Relaxed crystal structures

KFe2(HSeO3)(SeO3)3 (P2), relaxed in r2SCAN+U:
{"group": "P2", "cell": {"a": 10.045, "b": 5.296, "c": 10.643, "beta": 97.22}, "sites": [["K", "1a", 0, -0.0065, 0], ["K", "1d", 0.5, 0.0808, 0.5], ["Fe", "2e", 0.2423, 0.0544, 0.7576], ["Fe", "2e", 0.2479, 0.5692, 0.26], ["H", "2e", 0.4816, 0.3841, 0.7334], ["Se", "2e", 0.0979, 0.0779, 0.3553], ["Se", "2e", 0.2351, 0.5618, 0.5734], ["Se", "2e", 0.2733, 0.5496, 0.9379], ["Se", "2e", 0.4087, 0.0418, 0.153], ["O", "2e", 0.0695, 0.1256, 0.6535], ["O", "2e", 0.0996, 0.777, 0.298], ["O", "2e", 0.1445, 0.2469, 0.2305], ["O", "2e", 0.1794, 0.7512, 0.8381], ["O", "2e", 0.1943, 0.2708, 0.9027], ["O", "2e", 0.2122, 0.6347, 0.0745], ["O", "2e", 0.3046, 0.8459, 0.614], ["O", "2e", 0.3117, 0.4906, 0.4434], ["O", "2e", 0.3277, 0.3626, 0.6805], ["O", "2e", 0.3833, 0.8648, 0.2788], ["O", "2e", 0.4222, 0.3523, 0.2276], ["O", "2e", 0.4292, 0.0031, 0.8626]]}

K4Fe12O19(OH)2 (C2/m), relaxed in r2SCAN+U:
{"group": "C2/m", "cell": {"a": 5.205, "b": 26.841, "c": 6.99, "beta": 89.71}, "sites": [["K", "4h", 0, 0.1343, 0.5], ["K", "4h", 0, 0.4433, 0.5], ["Fe", "4i", 0.0001, 0, 0.2351], ["Fe", "8j", -0.0025, 0.3322, 0.216], ["Fe", "4g", 0, 0.1096, 0], ["Fe", "4g", 0, 0.222, 0], ["Fe", "4g", 0, 0.4451, 0], ["O", "4i", 0.3505, 0, 0.1641], ["O", "8j", 0.8225, 0.0581, 0.1609], ["O", "8j", 0.3426, 0.3345, 0.1541], ["O", "8j", 0.8248, 0.3916, 0.1693], ["O", "8j", 0.8231, 0.2751, 0.1565], ["O", "2c", 0, 0, 0.5], ["O", "4h", 0, 0.324, 0.5], ["H", "4h", 0, 0.2879, 0.5]]}

KFe2Ti4O11(OH) (C2/m), relaxed in r2SCAN+U:
{"group": "I2/m", "cell": {"a": 9.677, "b": 8.939, "c": 10.69, "beta": 93.08}, "sites": [["K", "4g", 0, 0.2746, 0], ["Ti", "4i", 0.3532, 0, 0.1641], ["Fe", "8j", 0.3421, 0.3292, 0.1547], ["Ti", "4i", 0.8286, 0, 0.3649], ["Ti", "8j", 0.8202, 0.3311, 0.3607], ["O", "4i", 0.128, 0, 0.2107], ["O", "8j", 0.1502, 0.3426, 0.2209], ["O", "4i", 0.8091, 0, 0.1693], ["O", "8j", 0.8059, 0.3328, 0.1672], ["O", "4i", 0.5418, 0, 0.14], ["O", "8j", 0.5444, 0.3316, 0.1386], ["O", "4i", 0.8053, 0, 0.5375], ["O", "8j", 0.8024, 0.3384, 0.5354], ["H", "4i", 0.0339, 0, 0.1749]]}

KMn4Fe2O11(OH) (C2/m), relaxed in r2SCAN+U:
{"group": "I2/m", "cell": {"a": 9.308, "b": 8.728, "c": 10.452, "beta": 93.1}, "sites": [["K", "4g", 0, 0.2825, 0], ["Mn", "4i", 0.3421, 0, 0.1539], ["Fe", "8j", 0.3406, 0.3286, 0.1503], ["Mn", "4i", 0.8212, 0, 0.3585], ["Mn", "8j", 0.8245, 0.3328, 0.3551], ["O", "4i", 0.133, 0, 0.206], ["O", "8j", 0.1443, 0.3466, 0.2263], ["O", "4i", 0.8118, 0, 0.1716], ["O", "8j", 0.8123, 0.3313, 0.1709], ["O", "4i", 0.5422, 0, 0.1341], ["O", "8j", 0.5501, 0.3344, 0.1348], ["O", "4i", 0.7946, 0, 0.5311], ["O", "8j", 0.7977, 0.3391, 0.5306], ["H", "4i", 0.04, 0, 0.1595]]}

KFe2Ge4O11(OH) (C2/m), relaxed in r2SCAN+U:
{"group": "I2/m", "cell": {"a": 9.682, "b": 8.707, "c": 10.34, "beta": 94.13}, "sites": [["K", "4g", 0, 0.2666, 0], ["Ge", "4i", 0.3583, 0, 0.1516], ["Fe", "8j", 0.3449, 0.333, 0.1597], ["Ge", "4i", 0.8251, 0, 0.3617], ["Ge", "8j", 0.8259, 0.3319, 0.3554], ["O", "4i", 0.1109, 0, 0.2006], ["O", "8j", 0.1515, 0.3503, 0.2262], ["O", "4i", 0.8051, 0, 0.1713], ["O", "8j", 0.8072, 0.3321, 0.1675], ["O", "4i", 0.5471, 0, 0.1407], ["O", "8j", 0.5505, 0.3324, 0.1395], ["O", "4i", 0.8059, 0, 0.5347], ["O", "8j", 0.8102, 0.3425, 0.5328], ["H", "4i", 0.0119, 0, 0.1763]]}

KFe2Ge4O11(OH) (P-1), relaxed in r2SCAN+U:
{"group": "P-1", "cell": {"a": 9.581, "b": 8.754, "c": 8.19, "alpha": 57.33, "beta": 55.48, "gamma": 89.56}, "sites": [["K", "2i", 0.0244, 0.21, -0.0494], ["Fe", "2i", 0.188, 0.8448, 0.3045], ["Fe", "2i", 0.2016, 0.1891, 0.2976], ["Ge", "2i", 0.1782, 0.504, 0.3236], ["Ge", "2i", 0.4722, 0.648, 0.708], ["Ge", "2i", 0.4677, 0.976, 0.713], ["Ge", "2i", 0.4769, 0.3111, 0.7083], ["O", "2i", 0.9254, 0.7761, 0.4397], ["O", "2i", 0.927, 0.1205, 0.4197], ["O", "2i", 0.9322, 0.4611, 0.4281], ["O", "2i", 0.6438, 0.8371, 0.3291], ["O", "2i", 0.6435, 0.1651, 0.3356], ["O", "2i", 0.6358, 0.4982, 0.3328], ["O", "2i", 0.4057, 0.8599, 0.2862], ["O", "2i", 0.4067, 0.1878, 0.2903], ["O", "2i", 0.3967, 0.5213, 0.2908], ["O", "2i", 0.2796, 0.4773, 0.0666], ["O", "2i", 0.2738, 0.7874, 0.0707], ["O", "2i", 0.2775, 0.1378, 0.0602], ["H", "2i", 0.8701, 0.1774, 0.3479]]}

CoO(OH) (R3m), no spin, relaxed in r2SCAN+U:
{"group": "R3m", "cell": {"a": 2.849, "c": 13.14}, "sites": [["Co", "3a", 0, 0, 0], ["O", "3a", 0, 0, 0.4074], ["O", "3a", 0, 0, 0.5947], ["H", "3a", 0, 0, 0.4884]]}

KMn3Fe2O8(OH)3 (Cmc21), relaxed in r2SCAN+U:
{"group": "Cmc2_1", "cell": {"a": 5.703, "b": 9.821, "c": 13.763}, "sites": [["K", "4a", 0, 0.3469, 0.2478], ["Fe", "4a", 0, 0.0132, 0.1459], ["Fe", "4a", 0, -0.0118, 0.3563], ["Mn", "4a", 0, 0.5129, -0.0001], ["Mn", "8b", 0.2495, 0.2631, 0.0003], ["O", "4a", 0, 0.1887, 0.0758], ["O", "8b", 0.2636, 0.9257, 0.0731], ["O", "4a", 0, 0.1637, 0.4261], ["O", "8b", 0.2622, 0.8986, 0.4261], ["O", "4a", 0, 0.6803, 0.0713], ["O", "4a", 0, 0.6544, 0.4294], ["O", "4a", 0, 0.8454, 0.2378], ["O", "8b", 0.2273, 0.0654, 0.2558], ["H", "4a", 0, 0.7679, 0.1941], ["H", "8b", 0.3072, 0.148, 0.2735]]}

KMn3Fe2O8(OH)3 (P63/m), relaxed in r2SCAN+U:
{"group": "P6_3/m", "cell": {"a": 5.684, "c": 13.745}, "sites": [["K", "2c", "1/3", "2/3", 0.25], ["Mn", "6g", 0.5, 0, 0], ["Fe", "4e", 0, 0, 0.1438], ["O", "4f", "1/3", "2/3", 0.5705], ["O", "6h", 0.3015, 0.1283, 0.25], ["O", "12i", 0.1744, 0.8229, 0.0743], ["H", "6h", 0.454, 0.3112, 0.25]]}

K2Fe5Ge6O19(OH)3 (P3), relaxed in r2SCAN+U:
{"group": "P3", "cell": {"a": 5.716, "c": 13.671}, "sites": [["K", "1b", "1/3", "2/3", 0.2516], ["K", "1c", "2/3", "1/3", 0.7484], ["Ge", "3d", 0.5011, 0.0036, 0.9994], ["Ge", "3d", 0.5003, 0.002, 0.5021], ["Fe", "1a", 0, 0, 0.144], ["Fe", "1a", 0, 0, 0.3577], ["Fe", "1a", 0, 0, 0.651], ["Fe", "1a", 0, 0, 0.8493], ["Fe", "1b", "1/3", "2/3", 0.7619], ["O", "3d", 0.2979, 0.1258, 0.2498], ["O", "3d", 0.1755, 0.8203, 0.0725], ["O", "3d", 0.1748, 0.821, 0.4275], ["O", "1c", "2/3", "1/3", 0.0728], ["O", "1c", "2/3", "1/3", 0.4292], ["O", "3d", 0.699, 0.8499, 0.7512], ["O", "3d", 0.8243, 0.1762, 0.5754], ["O", "3d", 0.8237, 0.1767, 0.9259], ["O", "1b", "1/3", "2/3", 0.5759], ["O", "1b", "1/3", "2/3", 0.9227], ["H", "3d", 0.4509, 0.3068, 0.2496]]}

KFe2Ge3O8(OH)3 (P63/m), relaxed in r2SCAN+U:
{"group": "P6_3/m", "cell": {"a": 5.693, "c": 13.861}, "sites": [["K", "2c", "1/3", "2/3", 0.25], ["Ge", "6g", 0.5, 0, 0], ["Fe", "4e", 0, 0, 0.1447], ["O", "4f", "1/3", "2/3", 0.5705], ["O", "6h", 0.3002, 0.1268, 0.25], ["O", "12i", 0.1733, 0.8219, 0.0739], ["H", "6h", 0.4529, 0.3092, 0.25]]}

K2Mn7Fe4O20(OH)2 (P1), relaxed in r2SCAN+U:
{"group": "P1", "cell": {"a": 5.678, "b": 5.704, "c": 13.505, "alpha": 90.17, "beta": 90.27, "gamma": 120.12}, "sites": [["K", "1a", 0.3178, 0.6742, 0.2512], ["K", "1a", 0.6655, 0.3331, 0.7536], ["Mn", "1a", 0.5051, 0.0082, 0.001], ["Mn", "1a", 0.0025, 0.5029, 0.0016], ["Mn", "1a", 0.505, 0.5034, 0.0014], ["Mn", "1a", 0.4957, -0.0003, 0.4995], ["Mn", "1a", -0.0085, 0.4939, 0.4991], ["Mn", "1a", 0.495, 0.4938, 0.4991], ["Mn", "1a", 0.0009, -0.0021, 0.1508], ["Fe", "1a", -0.0136, -0.0138, 0.3536], ["Fe", "1a", -0.0033, -0.0025, 0.6499], ["Fe", "1a", 0, 0.0002, 0.8519], ["Fe", "1a", 0.3307, 0.6651, 0.7318], ["O", "1a", 0.3091, 0.1441, 0.2417], ["O", "1a", 0.8851, 0.1806, 0.2412], ["O", "1a", 0.8606, 0.7337, 0.2413], ["O", "1a", 0.1752, 0.8314, 0.0772], ["O", "1a", 0.1809, 0.3515, 0.0767], ["O", "1a", 0.66, 0.835, 0.0786], ["O", "1a", 0.1684, 0.8186, 0.4252], ["O", "1a", 0.1696, 0.3471, 0.4247], ["O", "1a", 0.6397, 0.8192, 0.4245], ["O", "1a", 0.6711, 0.3376, 0.0732], ["O", "1a", 0.6592, 0.3278, 0.4272], ["O", "1a", 0.6968, 0.8484, 0.7497], ["O", "1a", 0.1507, 0.8496, 0.7496], ["O", "1a", 0.1498, 0.301, 0.7497], ["O", "1a", 0.8195, 0.174, 0.5743], ["O", "1a", 0.8196, 0.644, 0.5742], ["O", "1a", 0.3491, 0.1743, 0.5743], ["O", "1a", 0.8262, 0.179, 0.9263], ["O", "1a", 0.8276, 0.6512, 0.9264], ["O", "1a", 0.3556, 0.1801, 0.9261], ["O", "1a", 0.3295, 0.664, 0.576], ["O", "1a", 0.3369, 0.6707, 0.9297], ["H", "1a", 0.4562, 0.3261, 0.2283], ["H", "1a", 0.7234, 0.1866, 0.223]]}

K2Mn7Fe4O20(OH)2 (C2/m), relaxed in r2SCAN+U:
{"group": "C2/m", "cell": {"a": 14.148, "b": 2.925, "c": 18.307, "beta": 86.49}, "sites": [["K", "4i", 0.7432, 0, 0.3133], ["Mn", "2a", 0, 0, 0], ["Fe", "4i", 0.3408, 0, 0.1276], ["Mn", "4i", 0.6438, 0, 0.1245], ["Mn", "4i", 0.9839, 0, 0.246], ["Fe", "4i", 0.5106, 0, 0.3854], ["Mn", "4i", 0.161, 0, 0.5028], ["O", "4i", 0.2018, 0, 0.1724], ["O", "4i", 0.7711, 0, 0.0673], ["O", "4i", 0.1007, 0, 0.0669], ["O", "4i", 0.5429, 0, 0.191], ["O", "4i", 0.4407, 0, 0.0497], ["O", "4i", 0.8797, 0, 0.1845], ["O", "4i", 0.4246, 0, 0.2967], ["O", "4i", 0.0696, 0, 0.3189], ["O", "4i", 0.6205, 0, 0.4466], ["O", "4i", 0.9413, 0, 0.4332], ["O", "4i", 0.2809, 0, 0.446], ["H", "4i", 0.7914, 0, 0.0155]]}

K2Mn7Fe4O20(OH)2 (Cm), relaxed in r2SCAN+U:
{"group": "Cm", "cell": {"a": 9.847, "b": 5.685, "c": 13.507, "beta": 90.09}, "sites": [["K", "2a", 0, 0, 0], ["K", "2a", 0.3188, 0, 0.5024], ["Mn", "2a", 0.1537, 0, 0.2481], ["Mn", "2a", 0.1546, 0, 0.7503], ["Mn", "2a", 0.6497, 0, 0.8996], ["Mn", "4b", 0.4009, 0.248, 0.2477], ["Mn", "4b", 0.4025, 0.2486, 0.7502], ["Fe", "2a", 0.6488, 0, 0.102], ["Fe", "2a", 0.6518, 0, 0.3986], ["Fe", "2a", 0.652, 0, 0.6006], ["Fe", "2a", 0.9853, 0, 0.4802], ["O", "2a", 0.3184, 0, 0.1759], ["O", "2a", 0.3198, 0, 0.8221], ["O", "2a", 0.4753, 0, 0.323], ["O", "2a", 0.4763, 0, 0.6748], ["O", "2a", 0.5168, 0, 0.9907], ["O", "2a", 0.8029, 0, 0.4986], ["O", "2a", 0.8265, 0, 0.8269], ["O", "2a", 0.8282, 0, 0.1727], ["O", "2a", 0.9853, 0, 0.3246], ["O", "2a", 0.9863, 0, 0.6786], ["O", "4b", 0.064, 0.236, 0.1739], ["O", "4b", 0.0665, 0.2425, 0.8261], ["O", "4b", 0.0768, 0.2736, 0.4984], ["O", "4b", 0.2244, 0.2722, 0.9901], ["O", "4b", 0.2404, 0.2354, 0.323], ["O", "4b", 0.2407, 0.2358, 0.6753], ["H", "4b", 0.3089, 0.195, 0.973]]}

K2Mn7Fe4O20(OH)2 (P-1), relaxed in r2SCAN+U:
{"group": "P-1", "cell": {"a": 7.221, "b": 5.863, "c": 18.189, "alpha": 89.98, "beta": 87.84, "gamma": 78.3}, "sites": [["K", "2i", 0.4881, 0.6277, 0.3033], ["K", "2i", 0.4808, 0.1296, 0.3012], ["Mn", "1a", 0, 0, 0], ["Mn", "1c", 0, 0.5, 0], ["Fe", "2i", 0.6891, 0.8276, 0.1254], ["Mn", "2i", 0.6824, 0.3296, 0.1237], ["Fe", "2i", 0.2932, 0.6778, 0.1243], ["Fe", "2i", 0.2966, 0.1743, 0.122], ["Mn", "2i", 0.9699, 0.5044, 0.2466], ["Mn", "2i", 0.9708, 0.0106, 0.2466], ["Fe", "2i", 0.0139, 0.2469, 0.3877], ["Mn", "2i", 0.016, 0.7461, 0.3818], ["Mn", "2i", 0.3206, 0.9224, 0.5031], ["Mn", "2i", 0.322, 0.417, 0.5029], ["O", "2i", 0.4317, 0.8919, 0.1735], ["O", "2i", 0.4459, 0.3887, 0.173], ["O", "2i", 0.5757, 0.5921, 0.0647], ["O", "2i", 0.5745, 0.1207, 0.0646], ["O", "2i", 0.2183, 0.9437, 0.0569], ["O", "2i", 0.2153, 0.4476, 0.0586], ["O", "2i", 0.0874, 0.7271, 0.1988], ["O", "2i", 0.1017, 0.2262, 0.2031], ["O", "2i", 0.9013, 0.7748, 0.0542], ["O", "2i", 0.9004, 0.2746, 0.0589], ["O", "2i", 0.7717, 0.5449, 0.1823], ["O", "2i", 0.7724, 0.069, 0.1821], ["O", "2i", 0.8474, 0.7888, 0.3022], ["O", "2i", 0.8503, 0.287, 0.2999], ["O", "2i", 0.137, 0.9518, 0.327], ["O", "2i", 0.1369, 0.48, 0.3271], ["O", "2i", 0.2252, 0.6938, 0.4484], ["O", "2i", 0.2398, 0.19, 0.4473], ["O", "2i", 0.8846, 0.5399, 0.4324], ["O", "2i", 0.8855, 0.0177, 0.4324], ["O", "2i", 0.5562, 0.8599, 0.4461], ["O", "2i", 0.5606, 0.3609, 0.4464], ["H", "2i", 0.6331, 0.5776, 0.0135], ["H", "2i", 0.6336, 0.1054, 0.0135]]}
